Relaxed structures from a DFT study of a Si vacancy near the interface of HfO2 on Si(001)

They can include metastable forms and reference structures, such as a clean host or a free molecule. Learned potentials proposed many of the starting structures, and made any amorphous part.

A periodic cell (H8Hf78O180Si207, charge +2), relaxed in HSE06:
473
Lattice="10.8885 10.8885 0 -10.8885 10.8885 0 -0.3885 -0.5417 31.6355" pbc="T T T"
O 6.574 9.641 0.063
O -4.309 9.654 0.098
O 1.401 9.397 0.185
O 1.409 20.288 0.181
O 1.226 4.169 0.337
O 1.212 15.049 0.346
Si -3.203 8.433 0.433
Si 7.69 8.429 0.418
Si 0.207 10.498 0.411
Si 0.209 21.381 0.407
Si 5.486 10.805 0.526
Si 2.429 3.082 0.57
Si -5.393 10.82 0.553
Si 2.428 13.977 0.58
Si 0.009 5.212 0.665
Si 2.462 8.269 0.707
Si -5 15.864 0.743
Si 0.007 16.106 0.673
Si 2.47 19.168 0.722
Si -4.997 4.98 0.751
Si -3.375 14.094 0.812
Si 7.514 14.094 0.803
Si 1.265 1.33 1.702
Si -1.497 9.501 1.735
Si 9.392 9.495 1.723
Si 1.259 12.221 1.708
Si 4.025 4.107 1.935
Si -4.146 6.824 1.923
Si 6.736 6.818 1.903
Si -6.892 9.575 1.919
Si 3.992 9.557 1.894
Si 4.024 15.006 1.942
Si -1.533 4.067 1.977
Si 1.19 6.782 1.961
Si -4.253 12.285 1.985
Si 6.629 12.275 1.956
Si -1.542 14.961 1.99
Si 1.198 17.673 1.965
Si -0.122 2.617 3.171
Si -0.197 8.171 3.226
Si 5.331 8.158 3.234
Si -8.306 10.944 3.219
Si -2.79 10.887 3.185
Si 2.6 10.935 3.197
Si 8.095 10.885 3.162
Si -0.118 13.521 3.183
Si -0.203 19.06 3.22
Si -2.796 5.497 3.337
Si 2.633 5.464 3.26
Si -5.565 8.154 3.255
Si -5.634 13.597 3.348
Si 5.262 13.587 3.33
Si -2.814 16.407 3.337
Si 2.633 16.355 3.275
Si 1.245 4.036 4.52
Si 6.715 9.534 4.544
Si 1.191 9.559 4.536
Si 1.241 14.933 4.543
Si 1.203 20.43 4.543
Si -4.224 4.101 4.612
Si -6.937 6.828 4.635
Si 3.953 6.83 4.609
Si -4.176 9.537 4.555
Si -1.473 12.221 4.591
Si 9.414 12.212 4.583
Si -4.23 14.985 4.626
Si -1.457 6.852 4.688
Si 3.909 12.238 4.653
Si -6.972 12.25 4.679
Si -1.459 17.724 4.678
Si -0.144 -0.028 5.95
Si -2.856 2.699 5.921
Si -0.091 5.365 5.941
Si -8.334 8.182 5.936
Si 2.592 8.203 5.92
Si -5.565 10.863 5.946
Si 5.335 10.87 5.921
Si -2.846 13.604 5.94
Si -0.089 16.305 5.94
Si 2.527 2.747 6.005
Si -5.59 5.443 5.977
Si 5.294 5.489 5.992
Si -2.869 8.188 5.982
Si 8.035 8.2 5.961
Si -0.133 10.877 5.964
Si 2.561 13.614 5.974
Si 1.143 6.889 7.211
Si 1.205 1.328 7.311
Si -1.512 4.066 7.283
Si 3.98 4.059 7.314
Si -4.232 6.816 7.31
Si 6.692 6.826 7.308
Si -6.944 9.508 7.286
Si -1.507 9.535 7.321
Si 3.951 9.539 7.283
Si 9.391 9.523 7.337
Si -4.217 12.239 7.292
Si 6.668 12.237 7.3
Si 1.205 12.251 7.312
Si -1.476 14.961 7.281
Si 3.932 14.967 7.33
Si 1.237 17.677 7.317
Si -0.151 2.71 8.625
Si -2.862 5.44 8.626
Si 5.264 8.131 8.623
Si -8.304 10.863 8.636
Si 2.584 10.888 8.63
Si -2.835 16.329 8.624
Si -5.609 8.149 8.664
Si -0.154 8.146 8.705
Si -2.876 10.884 8.704
Si 8.009 10.872 8.676
Si -5.586 13.593 8.705
Si -0.148 13.607 8.665
Si 5.299 13.588 8.665
Si 2.582 16.323 8.7
Si -0.148 19.024 8.672
Si -1.508 1.361 10.038
Si -4.216 4.093 9.98
Si -6.933 6.789 10.047
Si -1.53 6.766 10.026
Si 3.947 6.762 10.003
Si -9.652 9.504 9.993
Si -4.265 9.502 10.029
Si 1.24 9.53 9.991
Si 6.611 9.492 10.034
Si -6.971 12.199 10.015
Si 3.912 12.228 10.014
Si -1.5 12.257 10.023
Si 1.204 14.949 10.042
Si -4.184 14.981 9.983
Si -1.504 17.654 10.03
Si 1.127 3.963 10.127
Si -0.113 -0.008 11.335
Si -2.861 2.761 11.345
Si 5.298 5.374 11.347
Si 2.554 8.12 11.328
Si -0.118 10.89 11.345
Si 2.597 2.669 11.403
Si -5.57 5.404 11.383
Si -0.148 5.45 11.407
Si -2.93 8.1 11.369
Si 7.959 8.089 11.352
Si -8.31 8.156 11.374
Si -5.637 10.853 11.397
Si 5.237 10.856 11.376
Si -2.847 13.642 11.36
Si 2.558 13.572 11.396
Si -0.148 16.305 11.411
Si -1.519 9.5 12.585
Si 9.362 9.497 12.58
Si -4.29 12.323 12.627
Si 6.592 12.318 12.62
Si 3.957 4.036 12.734
Si 1.26 6.776 12.737
Si 3.95 14.924 12.717
Si 1.256 17.662 12.724
Si 1.193 1.323 12.791
Si -1.51 4.053 12.786
Si -4.251 6.735 12.803
Si 6.62 6.74 12.781
Si -6.993 9.488 12.79
Si 3.897 9.467 12.76
Si 1.207 12.218 12.787
Si -1.507 14.955 12.794
Si -2.892 10.933 13.807
Si 7.993 10.932 13.797
Si -0.192 19.038 13.945
Si -0.192 8.154 13.956
Si 2.655 5.409 14.095
Si -5.66 8.085 14.14
Si 5.22 8.079 14.126
Si -5.601 13.581 14.132
Si 5.277 13.585 14.119
Si 2.653 16.298 14.086
Si -0.117 2.729 14.162
Si -2.88 5.379 14.196
Si 2.546 10.845 14.169
Si -8.333 10.859 14.188
Si -0.119 13.613 14.165
Si -2.895 16.257 14.186
Si -4.208 9.598 15.144
Si 6.674 9.596 15.132
Si -1.645 1.322 15.283
Si -1.642 12.211 15.292
Si -1.417 6.773 15.399
Si -9.77 9.423 15.411
Si 1.126 9.421 15.419
Si -1.429 17.665 15.386
Si 1.309 4.095 15.505
Si -6.922 12.197 15.547
Si 3.964 12.187 15.529
Si 1.31 14.983 15.498
Si -4.289 4.026 15.582
Si -6.964 6.719 15.618
Si 3.929 6.721 15.621
Si -4.288 14.919 15.592
Si -2.783 8.346 16.427
Si 8.1 8.347 16.421
Si 10.32 10.597 16.545
Si 1.989 7.615 16.636
Si -0.566 10.596 16.55
Si 1.982 18.503 16.629
Si 0.334 5.867 16.704
Si -5.34 10.877 16.739
Si 5.542 10.874 16.73
Si 0.325 16.752 16.692
Si -3.206 13.182 16.767
Si 7.678 13.18 16.76
Si 2.907 2.961 16.874
Si 2.904 13.843 16.864
Si 5.14 5.2 17.092
Si 5.136 16.086 17.087
O -1.711 9.482 17.183
O 9.168 9.488 17.175
O -3.915 7.656 17.318
O 6.966 7.664 17.314
O -4.257 12.004 17.293
O 6.634 11.996 17.281
O 4.024 4.019 17.53
O 4.029 14.894 17.519
O -5.899 9.907 17.946
O 4.985 9.907 17.941
O -0.306 0.415 18.003
H -2.513 2.824 17.953
H 2.194 8.041 18.035
O -0.305 11.302 18.008
H -2.511 13.721 17.959
H 2.18 18.935 18.029
O 2.334 2.308 18.25
O -0.033 5.413 18.202
O 2.334 13.188 18.241
O -0.043 16.302 18.193
O -5.169 5.75 18.509
O 5.722 5.756 18.512
Hf -4.922 7.996 19.032
Hf 5.966 7.998 19.034
Hf -1.667 10.224 19.297
Hf 9.221 10.224 19.293
Hf 0.99 1.393 19.448
O -3.176 8.973 19.401
O 7.714 8.973 19.4
Hf 0.992 12.282 19.447
O -9.226 10.291 19.525
O 1.662 10.291 19.526
O -6.992 7.888 19.561
O 3.897 7.888 19.563
Hf -7.223 9.996 19.701
Hf 3.665 9.997 19.699
O -0.323 2.831 19.769
O -2.318 6.14 19.846
O -0.321 13.721 19.769
O -2.319 17.031 19.847
O -2.813 11.771 19.874
O 8.075 11.771 19.873
O -6.567 11.945 19.94
O 4.324 11.944 19.939
Hf -0.786 15.739 19.947
Hf -0.786 4.849 19.952
O -4.926 13.896 20.035
O 5.965 13.896 20.034
Hf -6.95 14.053 20.228
Hf 3.942 14.052 20.229
O -0.788 8.741 20.297
O -0.787 19.63 20.292
Hf -4.068 4.946 20.448
Hf -4.068 15.836 20.449
O 2.474 4.555 20.484
O 2.476 15.442 20.482
O -2.39 3.768 20.64
O -5.41 9.715 20.604
O 5.479 9.713 20.601
O -2.39 14.657 20.636
O -4.379 7.115 20.729
O 6.51 7.117 20.732
O -0.409 0.373 20.761
O -0.408 11.262 20.763
Hf -4.65 11.767 20.772
Hf 6.24 11.763 20.773
O 2.085 12.863 21.049
O 4.804 5.051 21.051
Hf 3.321 6.608 21.128
O -8.806 12.863 21.05
O 4.805 15.939 21.051
Hf 3.323 17.495 21.127
Hf -2.515 7.84 21.163
Hf -2.513 18.73 21.163
Hf -1.69 2.002 21.364
Hf -1.689 12.892 21.363
O 0.327 5.271 21.531
Hf -10.048 9.568 21.461
Hf 0.841 9.569 21.463
O 0.327 16.16 21.526
O 1.503 7.639 21.571
O -7.961 10.072 21.621
O 2.929 10.072 21.62
O 1.503 18.527 21.569
O -3.292 9.892 21.887
O 7.594 9.894 21.887
O -3.583 12.814 22.172
O 7.304 12.813 22.173
O -6.851 13.762 22.247
O 4.042 13.759 22.247
Hf 1.641 3.806 22.277
O -6.485 7.665 22.309
O 4.403 7.664 22.31
Hf 1.639 14.694 22.273
O -1.768 6.351 22.415
O -1.769 17.237 22.414
O -0.237 2.812 22.544
O -4 4.944 22.49
O -0.237 13.701 22.544
O -4.001 15.832 22.49
O -5.655 11.349 22.634
O 5.232 11.345 22.635
Hf -5.206 9.1 22.745
Hf 5.682 9.099 22.746
Hf -7.7 11.754 22.73
Hf 3.187 11.752 22.732
O -0.725 8.733 22.838
O -0.728 19.618 22.832
O 3.024 5.43 22.926
O 3.025 16.317 22.925
Hf 0.14 6.76 22.992
Hf 0.139 17.646 22.99
O -3.486 7.963 23.241
O 7.403 7.964 23.241
Hf -5.88 15.415 23.225
Hf 5.01 15.414 23.225
O -9.833 10.618 23.262
O 1.059 10.623 23.261
O -1.673 11.646 23.39
O 9.216 11.646 23.387
O 2.018 2.246 23.66
Hf -2.287 9.75 23.707
Hf 8.601 9.75 23.707
O 2.018 13.137 23.659
O 0.847 5.037 24.047
Hf -3.072 6.009 24.017
O 0.846 15.924 24.045
Hf -3.071 16.897 24.017
Hf 0.194 1.47 24.077
Hf -4.121 12.382 24.083
Hf 0.195 12.359 24.077
Hf 6.766 12.382 24.084
O 1.615 7.714 24.338
O 1.615 18.6 24.336
O -4.242 10.358 24.437
O 6.649 10.358 24.438
O -4.891 14.142 24.393
O 6.001 14.145 24.396
O -5.175 5.991 24.511
O 5.714 5.992 24.51
O -7.593 10.628 24.474
O 3.294 10.628 24.476
O -5.927 8.573 24.743
O 4.961 8.575 24.743
O -0.977 6.646 24.833
O -0.976 17.533 24.831
Hf 2.6 5.975 24.934
Hf 2.599 16.862 24.932
O 3.657 4.23 25.083
O 3.656 15.116 25.082
O -2.359 4.417 25.206
Hf -9.251 9.575 25.219
Hf 1.639 9.575 25.226
O -2.36 15.304 25.205
O 0.224 2.847 25.532
O 0.227 13.735 25.533
O -5.78 12.235 25.58
O 5.106 12.237 25.577
O -2.047 9.602 25.695
O 8.843 9.602 25.694
Hf -0.399 4.788 25.756
O -10.164 11.287 25.782
O 0.723 11.286 25.782
O -2.914 12.399 25.756
O 7.975 12.4 25.754
Hf -0.4 15.675 25.756
O -3.26 7.026 25.856
Hf -6.084 10.273 25.853
Hf 4.802 10.274 25.855
O -3.259 17.916 25.853
Hf -5.236 7.245 26.106
Hf 5.654 7.247 26.105
Hf -6.535 13.875 26.417
Hf 4.353 13.876 26.417
O 1.391 5.621 26.525
O -7.256 6.799 26.492
O 3.634 6.804 26.491
O 1.39 16.504 26.524
Hf -1.491 7.764 26.559
Hf -1.49 18.65 26.557
O 0.33 8.713 26.714
O -7.824 9.446 26.726
O 3.063 9.452 26.734
O 0.33 19.602 26.709
Hf -3.118 3.294 26.84
Hf -3.116 14.18 26.841
O -4.978 15.073 26.901
O 5.907 15.074 26.905
O -4.685 9.184 27.041
O 6.206 9.186 27.041
Hf 0.465 1.819 27.349
O 2.482 2.686 27.347
O -1.134 3.376 27.348
Hf -2.88 10.769 27.293
Hf 8.007 10.767 27.29
O -1.133 14.264 27.348
Hf 0.466 12.706 27.35
O 2.485 13.574 27.351
O -0.997 5.982 27.505
O -0.996 16.87 27.505
O -1.069 0.476 27.86
O -6.412 11.205 27.931
O 4.479 11.208 27.927
O -1.068 11.365 27.862
O -3.775 12.602 28.017
O 7.11 12.601 28.013
Hf 2.272 6.607 28.092
O -4.838 6.747 28.146
O 6.057 6.745 28.141
Hf 2.267 17.488 28.091
O -1.995 8.886 28.209
O 8.893 8.886 28.207
O -9.465 11.082 28.535
O 1.424 11.084 28.538
O -3.083 4.341 28.727
O 3.639 5.276 28.708
Hf -0.089 9.706 28.685
Hf -7.803 9.885 28.675
Hf 3.092 9.891 28.689
O -3.082 15.228 28.728
O 3.637 16.163 28.714
Hf -0.092 20.594 28.681
O -6.179 13.834 28.759
O 4.712 13.835 28.771
Hf -5.068 4.883 28.889
O -9.247 8.41 28.945
Hf -5.067 15.77 28.882
Hf -0.837 4.606 29.017
O 1.643 8.417 28.952
Hf -0.84 15.492 29.019
O 0.501 2.952 29.09
O -3.931 10.455 29.149
O 6.957 10.455 29.149
O 0.5 13.839 29.091
Hf 2.475 3.596 29.169
O 1.167 5.329 29.183
Hf -4.496 8.503 29.176
Hf 6.393 8.5 29.175
Hf 2.473 14.483 29.174
O 1.164 16.215 29.186
Hf -5.259 12.044 29.264
Hf 5.631 12.045 29.261
O -6.442 8.626 29.391
O 4.441 8.603 29.372
O -3.392 7.424 30.538
O 7.503 7.412 30.526
O -0.653 10.22 30.534
O 10.241 10.22 30.53
O -5.472 4.846 30.828
O -6.216 11.088 30.838
O 4.64 11.057 30.806
O -8.132 13.317 30.762
O 2.754 13.322 30.769
O -5.485 15.716 30.817
O -1.105 5.088 30.93
O -1.108 15.972 30.934
H -3.527 13.172 30.994
H 7.364 13.194 30.979
H 2.717 7.041 31.192
H 2.75 17.952 31.213

A periodic cell (H8Hf78O180Si207, charge +1, net moment 1 μB), relaxed in HSE06:
473
Lattice="10.8885 10.8885 0 -10.8885 10.8885 0 -0.3885 -0.5417 31.6355" pbc="T T T"
O -4.317 9.67 0.109
O 6.582 9.655 0.061
O 1.403 9.412 0.188
O 1.425 20.32 0.184
O 1.234 4.189 0.334
O 1.223 15.074 0.34
Si 7.699 8.443 0.424
Si -3.208 8.453 0.443
Si 0.209 10.513 0.414
Si 0.221 21.408 0.42
Si 5.502 10.822 0.539
Si 2.435 3.102 0.587
Si -5.392 10.844 0.573
Si 2.432 13.994 0.583
Si 0.018 5.23 0.672
Si 2.468 8.288 0.715
Si 0.017 16.129 0.674
Si -4.986 4.993 0.759
Si -3.375 14.115 0.825
Si 7.533 14.113 0.82
Si -4.998 15.884 0.752
Si 2.49 19.215 0.751
Si 1.274 1.356 1.727
Si -1.498 9.52 1.739
Si 9.403 9.514 1.727
Si 1.259 12.242 1.707
Si -4.151 6.846 1.932
Si 6.744 6.837 1.909
Si 4.002 9.575 1.899
Si 4.031 15.018 1.945
Si -1.514 4.09 1.998
Si 4.029 4.129 1.951
Si 1.199 6.799 1.971
Si -6.892 9.631 1.965
Si -4.257 12.31 2.004
Si 6.646 12.292 1.966
Si -1.534 14.986 1.991
Si 1.213 17.699 1.963
Si -0.1 2.645 3.204
Si -0.197 8.189 3.228
Si 5.34 8.176 3.244
Si -2.791 10.906 3.192
Si 8.112 10.904 3.172
Si 2.603 10.958 3.193
Si -0.117 13.539 3.185
Si -0.18 19.086 3.224
Si -2.799 5.516 3.344
Si 2.641 5.487 3.28
Si -5.566 8.18 3.268
Si -8.292 11.015 3.279
Si 5.269 13.599 3.335
Si -2.807 16.424 3.346
Si 2.641 16.372 3.277
Si -5.631 13.625 3.376
Si 6.733 9.55 4.547
Si 1.188 9.587 4.527
Si 1.249 14.946 4.543
Si -1.462 1.342 4.598
Si -4.221 4.113 4.62
Si 1.276 4.057 4.565
Si -6.936 6.847 4.644
Si 3.976 6.84 4.627
Si -9.675 9.576 4.558
Si -4.187 9.57 4.567
Si -1.475 12.243 4.596
Si -4.228 15.021 4.645
Si -1.47 6.882 4.694
Si 3.917 12.247 4.656
Si -1.435 17.743 4.671
Si -6.987 12.355 4.768
Si -2.856 2.708 5.931
Si -0.12 5.361 5.937
Si -8.328 8.204 5.946
Si 2.598 8.23 5.902
Si 5.338 10.872 5.923
Si -2.847 13.624 5.945
Si -0.079 16.319 5.942
Si -0.112 0.018 5.972
Si -5.592 5.455 5.982
Si 5.314 5.503 6.029
Si -2.886 8.211 5.989
Si 8.078 8.23 5.955
Si -5.571 10.905 5.96
Si -0.138 10.893 5.965
Si 2.565 13.621 5.975
Si 2.581 2.905 6.159
Si 1.038 6.985 7.114
Si 1.221 1.397 7.338
Si -1.514 4.058 7.308
Si -4.237 6.826 7.319
Si 6.738 6.858 7.287
Si -6.945 9.537 7.296
Si 3.969 9.53 7.289
Si -1.531 9.566 7.322
Si 9.416 9.554 7.342
Si 6.669 12.236 7.305
Si -4.239 12.288 7.311
Si 1.213 12.253 7.313
Si -1.466 14.971 7.284
Si 3.935 14.973 7.333
Si 1.245 17.691 7.321
Si 3.935 4.379 7.594
Si -2.871 5.442 8.63
Si 5.281 8.099 8.621
Si -8.302 10.896 8.647
Si 2.588 10.876 8.622
Si -2.825 16.337 8.625
Si -0.179 2.699 8.679
Si -5.614 8.164 8.668
Si -0.192 8.163 8.708
Si -2.895 10.913 8.708
Si 7.994 10.856 8.685
Si -0.14 13.609 8.664
Si 5.297 13.586 8.667
Si -5.599 13.654 8.712
Si 2.585 16.33 8.703
Si -0.138 19.039 8.677
Si 3.936 6.51 9.733
Si -1.536 1.343 10.036
Si -4.22 4.088 9.986
Si -1.535 6.75 10.039
Si -9.647 9.523 9.998
Si -4.27 9.514 10.035
Si 1.266 9.488 9.978
Si 6.603 9.468 10.02
Si -6.972 12.239 10.024
Si -1.476 12.243 10.024
Si 3.914 12.214 10.011
Si 1.212 14.948 10.042
Si -4.145 14.964 9.998
Si -1.493 17.659 10.029
Si 1.138 4.005 10.089
Si -6.933 6.796 10.051
Si 2.595 7.968 11.191
Si -0.123 -0.008 11.342
Si 5.304 5.359 11.313
Si -0.096 10.857 11.332
Si -2.879 2.743 11.353
Si 2.55 2.672 11.404
Si -5.574 5.402 11.383
Si -0.177 5.4 11.418
Si -2.936 8.098 11.366
Si 7.96 8.083 11.35
Si -8.309 8.165 11.375
Si 5.232 10.826 11.367
Si -5.644 10.869 11.394
Si -2.815 13.624 11.369
Si 2.561 13.562 11.391
Si -0.141 16.304 11.411
Si -1.513 9.487 12.578
Si 9.36 9.489 12.58
Si -4.28 12.318 12.628
Si 6.575 12.296 12.618
Si 3.955 4.02 12.704
Si 1.265 6.743 12.688
Si 3.881 9.377 12.678
Si 3.948 14.915 12.715
Si 1.26 17.664 12.723
Si 1.194 1.316 12.797
Si -1.537 4.045 12.798
Si -4.256 6.73 12.806
Si 6.613 6.718 12.755
Si -6.993 9.495 12.793
Si 1.215 12.196 12.776
Si -1.49 14.946 12.798
Si -2.886 10.92 13.802
Si 7.987 10.922 13.797
Si -0.172 8.132 13.925
Si -0.195 19.032 13.946
Si 2.656 5.392 14.072
Si -5.665 8.081 14.139
Si 5.22 8.058 14.102
Si 2.556 10.79 14.12
Si -5.606 13.577 14.122
Si 5.27 13.568 14.117
Si 2.652 16.291 14.082
Si -0.128 2.719 14.162
Si -2.895 5.364 14.204
Si -8.344 10.851 14.196
Si -0.107 13.594 14.16
Si -2.9 16.247 14.172
Si -4.203 9.586 15.143
Si 6.665 9.579 15.121
Si -1.651 1.312 15.284
Si -1.636 12.2 15.287
Si -1.407 6.761 15.379
Si -9.771 9.41 15.419
Si 1.127 9.404 15.399
Si -1.434 17.652 15.378
Si 1.312 4.085 15.494
Si -6.92 12.189 15.545
Si 3.955 12.153 15.507
Si 1.313 14.97 15.494
Si -4.301 4.012 15.584
Si -6.968 6.708 15.619
Si 3.928 6.705 15.602
Si -4.29 14.909 15.584
Si -2.77 8.333 16.417
Si 8.098 8.338 16.412
Si -0.559 10.584 16.541
Si 10.315 10.587 16.543
Si 1.993 7.603 16.621
Si 1.974 18.484 16.631
Si 0.339 5.858 16.693
Si -5.334 10.87 16.735
Si 5.537 10.856 16.722
Si 0.318 16.737 16.684
Si -3.203 13.174 16.757
Si 7.668 13.165 16.757
Si 2.91 2.955 16.87
Si 2.903 13.82 16.853
Si 5.139 5.193 17.085
Si 5.129 16.067 17.084
O -1.704 9.471 17.181
O 9.161 9.48 17.176
O -3.892 7.639 17.321
O 6.97 7.656 17.317
O -4.249 11.995 17.293
O 6.621 11.982 17.281
O 4.026 4.011 17.538
O 4.027 14.868 17.524
O -5.889 9.898 17.949
O 4.984 9.894 17.944
H -2.509 13.715 17.949
O -0.308 0.405 18.004
H -2.53 2.812 17.953
H 2.199 8.038 18.019
O -0.299 11.291 18.003
H 2.167 18.903 18.037
O -0.035 5.41 18.195
O 2.331 13.171 18.235
O -0.052 16.29 18.188
O 2.336 2.307 18.253
O -5.176 5.74 18.506
O 5.721 5.751 18.509
Hf -4.921 7.99 19.015
Hf 5.962 7.993 19.023
Hf -1.668 10.22 19.289
Hf 9.216 10.219 19.289
Hf 0.988 1.388 19.441
O -3.182 8.975 19.401
O 7.707 8.97 19.404
Hf 0.988 12.275 19.441
O -9.225 10.289 19.527
O 1.661 10.286 19.531
O -6.99 7.887 19.561
O 3.894 7.886 19.566
Hf -7.22 9.994 19.699
Hf 3.665 9.995 19.697
O -0.323 2.828 19.768
O -2.317 6.14 19.849
O -0.322 13.717 19.769
Hf -0.785 4.848 19.943
O -2.814 11.768 19.873
O 8.073 11.767 19.873
O -6.569 11.944 19.939
O 4.32 11.943 19.94
Hf -0.788 15.736 19.942
O -2.32 17.03 19.85
O -4.931 13.895 20.037
O 5.961 13.893 20.037
Hf -6.956 14.053 20.215
Hf 3.936 14.051 20.218
O -0.794 8.74 20.299
O -0.792 19.629 20.296
Hf -4.071 4.946 20.441
Hf -4.073 15.836 20.443
O 2.469 4.556 20.482
O 2.472 15.443 20.478
O -2.393 3.767 20.63
O -5.414 9.718 20.612
O 5.474 9.716 20.608
O -2.395 14.655 20.63
O -4.383 7.113 20.718
O 6.505 7.115 20.727
O -0.411 0.371 20.76
O -0.411 11.259 20.761
Hf -4.651 11.767 20.77
Hf 6.237 11.765 20.771
O 4.8 5.052 21.047
O -8.811 12.861 21.048
O 2.081 12.863 21.045
O 4.802 15.939 21.047
Hf 3.32 6.608 21.126
Hf 3.323 17.497 21.124
Hf -2.523 7.839 21.159
Hf -2.521 18.727 21.16
Hf -1.69 2.002 21.357
Hf -1.69 12.891 21.357
O 0.321 5.271 21.529
Hf -10.05 9.57 21.46
Hf 0.839 9.57 21.463
O 0.324 16.16 21.525
O 1.499 7.639 21.571
O -7.96 10.072 21.622
O 2.928 10.072 21.622
O 1.502 18.528 21.569
O -3.299 9.898 21.891
O 7.59 9.896 21.891
O -3.582 12.815 22.171
O 7.306 12.814 22.171
O -6.86 13.767 22.241
O 4.034 13.765 22.241
Hf 1.638 3.806 22.272
O -6.484 7.663 22.31
O 4.402 7.663 22.313
Hf 1.638 14.694 22.268
O -1.771 6.355 22.418
O -1.77 17.241 22.418
O -0.241 2.812 22.543
O -4.003 4.949 22.485
O -0.24 13.701 22.543
O -4.004 15.838 22.486
O -5.658 11.357 22.636
O 5.231 11.353 22.636
Hf -5.212 9.106 22.746
Hf 5.677 9.102 22.745
Hf -7.704 11.758 22.726
Hf 3.186 11.756 22.727
O -0.726 8.736 22.842
O -0.727 19.622 22.838
O 3.021 5.429 22.926
O 3.021 16.318 22.923
Hf 0.137 6.76 22.991
Hf 0.138 17.648 22.989
O -3.494 7.965 23.238
O 7.397 7.964 23.241
Hf -5.882 15.417 23.22
Hf 5.007 15.416 23.219
O -9.834 10.623 23.261
O 1.056 10.624 23.262
O -1.676 11.647 23.394
O 9.212 11.646 23.392
O 2.015 2.249 23.66
Hf 8.598 9.749 23.706
Hf -2.29 9.75 23.706
O 2.016 13.139 23.657
O 0.843 5.039 24.047
Hf -3.076 6.012 24.016
O 0.843 15.927 24.045
Hf -3.076 16.9 24.018
Hf 0.191 1.473 24.077
Hf -4.121 12.384 24.081
Hf 0.192 12.362 24.076
Hf 6.769 12.384 24.081
O 1.615 7.715 24.338
O 1.616 18.603 24.336
O -4.248 10.361 24.438
O 6.643 10.361 24.439
O -4.893 14.143 24.382
O 5.998 14.145 24.385
O -5.178 5.993 24.511
O 5.711 5.992 24.513
O -7.594 10.634 24.474
O 3.294 10.633 24.474
O -5.932 8.576 24.746
O 4.958 8.576 24.746
O -0.979 6.648 24.834
O -0.978 17.537 24.834
Hf 2.598 5.975 24.934
Hf 2.597 16.863 24.932
O 3.655 4.23 25.087
O 3.655 15.117 25.083
O -2.362 4.42 25.207
Hf -9.252 9.578 25.22
Hf 1.637 9.578 25.222
O -2.363 15.307 25.207
O 0.221 2.85 25.532
O 0.223 13.738 25.532
O -5.78 12.243 25.588
O 5.108 12.242 25.582
O -2.053 9.606 25.696
O 8.837 9.605 25.696
Hf -0.402 4.792 25.758
O -10.164 11.291 25.783
O 0.725 11.291 25.783
O -2.918 12.403 25.758
O 7.973 12.405 25.757
Hf -0.403 15.68 25.757
O -3.262 7.031 25.854
Hf -6.086 10.278 25.855
Hf 4.802 10.278 25.854
O -3.261 17.92 25.855
Hf -5.239 7.249 26.106
Hf 5.652 7.249 26.108
Hf -6.54 13.878 26.427
Hf 4.35 13.88 26.421
O 1.388 5.622 26.526
O -7.257 6.802 26.493
O 3.632 6.805 26.493
O 1.389 16.508 26.524
Hf -1.492 7.768 26.559
Hf -1.49 18.657 26.559
O 0.327 8.719 26.708
O -7.826 9.452 26.728
O 3.062 9.454 26.73
O 0.329 19.607 26.706
Hf -3.118 3.298 26.844
Hf -3.118 14.184 26.846
O -4.982 4.189 26.903
O -4.98 15.076 26.903
O -4.688 9.189 27.042
O 6.201 9.189 27.043
O -1.135 3.382 27.35
Hf -2.884 10.773 27.295
Hf 8.006 10.772 27.293
O -1.135 14.27 27.349
Hf 0.463 1.823 27.351
O 2.479 2.689 27.355
Hf 0.463 12.712 27.351
O 2.482 13.579 27.353
O -0.999 5.987 27.507
O -0.998 16.875 27.507
O -1.07 0.481 27.863
O -6.414 11.211 27.937
O 4.476 11.213 27.93
O -1.07 11.369 27.861
O -3.774 12.607 28.024
O 7.114 12.607 28.019
Hf 2.268 6.607 28.093
O -4.839 6.752 28.148
O 6.05 6.751 28.149
Hf 2.266 17.494 28.092
O -1.996 8.891 28.209
O 8.896 8.892 28.21
O -9.467 11.088 28.536
O 1.421 11.089 28.538
O -3.084 4.348 28.729
O 3.635 5.277 28.711
Hf -0.093 9.711 28.688
Hf -7.806 9.891 28.678
Hf 3.086 9.893 28.682
O -3.084 15.235 28.73
O 3.637 16.17 28.719
Hf -0.094 20.601 28.693
O -6.18 13.838 28.764
O 4.71 13.842 28.769
Hf -5.07 4.887 28.892
O -9.251 8.415 28.945
O 1.638 8.418 28.946
Hf -5.07 15.774 28.889
Hf -0.84 4.611 29.023
Hf -0.842 15.5 29.023
O 0.496 2.955 29.094
O -3.934 10.459 29.15
O 6.956 10.46 29.147
O 0.497 13.844 29.092
Hf 2.469 3.599 29.18
O 1.163 5.332 29.184
Hf -4.501 8.508 29.181
Hf 6.388 8.507 29.186
Hf 2.469 14.489 29.177
O 1.163 16.221 29.185
Hf -5.26 12.049 29.273
Hf 5.629 12.05 29.264
O -6.448 8.629 29.391
O 4.437 8.618 29.384
O -3.4 7.441 30.547
O 7.507 7.425 30.53
O -0.651 10.228 30.534
O 10.252 10.242 30.538
O -5.46 4.848 30.83
O -6.213 11.1 30.846
O 4.661 11.082 30.821
O -8.131 13.327 30.773
O 2.755 13.331 30.77
O -5.482 15.729 30.822
O -1.1 5.099 30.934
O -1.1 15.991 30.932
H -3.545 13.182 31.004
H 7.384 13.215 30.995
H 2.717 7.059 31.196
H 2.801 18.015 31.25
